Relaxed structures from a DFT study of these cases:
- cleavage on the (101) plane of TiSi2 (Fddd); C54 structure, axes b < a < c
- the (101) surface of TiSi2 (Fddd); C54 structure, axes b < a < c, cut between atomic planes 1.03 Å apart, with Si outermost on both sides

They can include metastable forms, forms that only their symmetry keeps from distorting, and reference structures, such as a clean host or a free molecule. Many lattices were held, and may come from another functional. Learned potentials proposed many of the starting structures, and made any amorphous part.

A slab (24 Si and 12 Ti atoms), relaxed in r2SCAN with the first 8 atoms held:
36
Lattice="4.7815 0 0 0 5.9224 0 0 0 29.2" pbc="T T F"
Ti 1.195 0.297 13.132
Ti 2.391 3.258 13.132
Si 0 2.327 14.094
Si 3.586 5.289 14.094
Si 2.391 1.327 15.129
Si 1.195 4.288 15.129
Ti 0 0.396 16.091
Ti 3.586 3.357 16.091
Si 3.663 0.881 6.329
Si 4.705 3.843 6.329
Ti 1.214 0.082 7.206
Ti 2.373 3.044 7.206
Si 0.003 2.125 8.132
Si 3.583 5.086 8.132
Si 2.39 1.144 9.185
Si 1.196 4.106 9.185
Ti 4.776 0.197 10.166
Ti 3.592 3.158 10.166
Si 1.199 2.208 11.146
Si 2.387 5.169 11.146
Si 3.58 1.221 12.164
Si 0.006 4.182 12.164
Si 1.189 2.433 17.058
Si 2.397 5.394 17.058
Si 3.59 1.446 18.077
Si 4.778 4.408 18.077
Ti 1.201 0.496 19.056
Ti 2.385 3.457 19.056
Si 0 2.51 20.038
Si 3.587 5.471 20.038
Si 2.394 1.529 21.09
Si 1.192 4.49 21.09
Ti 4.763 0.61 22.016
Ti 3.604 3.572 22.016
Si 1.272 2.773 22.893
Si 2.314 5.734 22.893

A slab (24 Si and 12 Ti atoms), relaxed in r2SCAN with the first 10 atoms held:
36
Lattice="4.7815 0 0 0 5.9224 0 0 0 30.3" pbc="T T F"
Si 3.586 1.228 13.204
Si 0 4.189 13.204
Ti 1.195 0.297 14.166
Ti 2.391 3.258 14.166
Si 0 2.327 15.129
Si 3.586 5.289 15.129
Si 2.391 1.327 16.163
Si 1.195 4.288 16.163
Ti 0 0.396 17.126
Ti 3.586 3.357 17.126
Si 3.476 4.942 6.922
Si 0.221 3.198 7.029
Si 3.714 1.234 7.271
Ti 1.201 0.062 8.164
Ti 2.421 3.062 8.316
Si 0.068 2.117 9.233
Si 3.575 5.075 9.333
Si 2.403 1.114 10.203
Si 1.188 4.127 10.227
Ti 0.018 0.22 11.212
Ti 3.594 3.157 11.187
Si 1.204 2.232 12.177
Si 2.396 5.191 12.175
Si 1.193 2.433 18.092
Si 2.392 5.395 18.097
Si 3.591 1.436 19.118
Si 4.78 4.398 19.116
Ti 1.202 0.48 20.119
Ti 2.401 3.456 20.086
Si 0.041 2.561 21.023
Si 3.574 5.438 21.161
Si 2.429 1.511 22.077
Si 1.212 4.468 22.145
Ti 0.061 0.718 22.946
Ti 3.663 3.46 23.04
Si 1.395 2.741 23.937

A slab (24 Si and 12 Ti atoms), relaxed in r2SCAN with the first 8 atoms held:
36
Lattice="4.7815 0 0 0 5.9224 0 0 0 29.2" pbc="T T F"
Ti 1.195 0.298 13.132
Ti 2.391 3.259 13.132
Si 0 2.328 14.094
Si 3.586 5.289 14.094
Si 2.391 1.327 15.129
Si 1.195 4.288 15.129
Ti 0 0.397 16.091
Ti 3.586 3.358 16.091
Si 3.906 4.774 5.945
Si 3.493 1.104 6.355
Ti 1.208 0.032 7.193
Ti 2.387 3.091 7.258
Si 0.044 2.079 8.192
Si 3.6 5.072 8.271
Si 2.43 1.101 9.175
Si 1.184 4.116 9.167
Ti 0.019 0.213 10.185
Ti 3.586 3.15 10.153
Si 1.203 2.239 11.132
Si 2.397 5.183 11.144
Si 3.587 1.232 12.168
Si 0 4.189 12.164
Si 1.195 2.427 17.059
Si 2.39 5.384 17.054
Si 3.58 1.434 18.078
Si 4.774 4.377 18.091
Ti 1.176 0.481 19.038
Ti 2.391 3.466 19.069
Si 3.547 5.515 20.048
Si 0.012 2.501 20.056
Si 2.376 1.544 20.951
Si 1.151 4.538 21.03
Ti 4.768 0.662 22.03
Ti 3.59 3.525 21.964
Si 2.484 5.513 22.868
Si 2.071 1.843 23.278
